Relaxed structures: Ima2 Ba2In2O5(100) on P42/mnm GeO2(110)

1 cell of Ba2In2O5(100) on 2 of GeO2(110), with [001] along [001]; the film is strained by +1.8% and −3.5% in the plane and +1.0% along its normal. The learned potential PET-MAD placed the film on the substrate, for up to three pairs of terminations. DFT then relaxed up to 6 Å on each side of the interface, with the rest of the substrate held and the rest of the film rigid, and the same atoms of each slab alone.

The strained slab of Ima2 Ba2In2O5(100) alone (12 Ba, 12 In and 30 O atoms), relaxed in r2SCAN+rVV10:
54
Lattice="5.7505 0 0 0 6.2219 0 0 0 40.32" pbc="T T F"
O 1.014 5.885 6.927
In 1.015 1.412 7.566
O 1.014 2.516 9.14
O 3.847 4.896 9.589
Ba 1.036 5.093 9.781
Ba 3.893 2.352 9.929
O 2.474 0.639 11.608
O 5.368 0.582 11.588
In 3.893 5.256 11.645
In 1.018 2.106 11.901
O 2.443 3.643 11.888
O 5.343 3.644 11.866
Ba 3.911 2.005 13.595
Ba 1.034 5.305 13.598
O 0.91 1.784 14.069
O 3.788 5.526 14.07
In 1.187 2.485 15.972
O 3.246 2.896 15.973
O 0.37 4.412 15.973
In 4.062 4.824 15.973
O 0.912 1.781 17.874
O 3.786 5.528 17.875
Ba 3.912 2.001 18.348
Ba 1.034 5.308 18.348
O 2.475 3.633 20.055
O 5.349 3.674 20.055
In 1.018 2.1 20.188
In 3.893 5.21 20.187
O 5.351 0.523 20.32
O 2.473 0.563 20.318
Ba 3.91 2.194 22.028
Ba 1.036 5.116 22.025
O 0.912 2.415 22.5
O 3.785 4.895 22.499
O 3.245 1.302 24.403
In 1.186 1.713 24.403
In 4.062 5.596 24.402
O 0.371 6.007 24.403
O 0.91 2.417 26.304
O 3.788 4.891 26.304
Ba 3.91 2.197 26.778
Ba 1.037 5.112 26.778
O 2.441 0.551 28.482
O 5.344 0.553 28.498
In 1.019 2.092 28.469
In 3.894 5.162 28.73
O 2.467 3.562 28.767
O 5.365 3.608 28.783
Ba 3.897 1.847 30.438
Ba 1.025 5.341 30.608
O 3.866 5.505 30.785
O 0.999 1.68 31.295
In 1.028 2.821 32.856
O 1.062 4.579 33.495
